Relaxed structures: KCuVN2

A uniaxial stress strained KCuVN2 along [110]. Positive strain is tensile. Indices refer to the conventional cell of the ordered crystal (P-4m2). The atoms and the rest of the lattice relaxed, so that the only stress is the imposed one.

KCuVN2 (P-4m2), -2% uniaxial strain along [110], spin-polarized, relaxed in PBEsol (VASP):
{"group": "C222", "cell": {"a": 4.838, "b": 4.938, "c": 6.172}, "sites": [["Cu", "2d", 0, 0, 0.5], ["K", "2a", 0, 0, 0], ["N", "4k", 0.25, 0.25, 0.6528], ["V", "2c", 0, 0.5, 0.5]]}

KCuVN2 (P-4m2), -1% uniaxial strain along [110], spin-polarized, relaxed in PBEsol (VASP):
{"group": "C222", "cell": {"a": 4.887, "b": 4.936, "c": 6.158}, "sites": [["Cu", "2d", 0, 0, 0.5], ["K", "2a", 0, 0, 0], ["N", "4k", 0.25, 0.25, 0.6517], ["V", "2c", 0, 0.5, 0.5]]}

KCuVN2 (P-4m2), +1% uniaxial strain along [110], spin-polarized, relaxed in PBEsol (VASP):
{"group": "C222", "cell": {"a": 4.935, "b": 4.986, "c": 6.131}, "sites": [["Cu", "2d", 0, 0, 0.5], ["K", "2a", 0, 0, 0], ["N", "4k", 0.25, 0.25, 0.3508], ["V", "2c", 0, 0.5, 0.5]]}

KCuVN2 (P-4m2), +2% uniaxial strain along [110], spin-polarized, relaxed in PBEsol (VASP):
{"group": "C222", "cell": {"a": 4.931, "b": 5.035, "c": 6.119}, "sites": [["Cu", "2d", 0, 0, 0.5], ["K", "2a", 0, 0, 0], ["N", "4k", 0.25, 0.25, 0.352], ["V", "2c", 0, 0.5, 0.5]]}

KCuVN2 (P-4m2), +2% uniaxial strain along [110], other dimensions held, spin-polarized, relaxed in PBEsol (VASP):
{"group": "C222", "cell": {"a": 4.936, "b": 5.035, "c": 6.144}, "sites": [["Cu", "2d", 0, 0, 0.5], ["K", "2a", 0, 0, 0], ["N", "4k", 0.25, 0.25, 0.3525], ["V", "2c", 0, 0.5, 0.5]]}
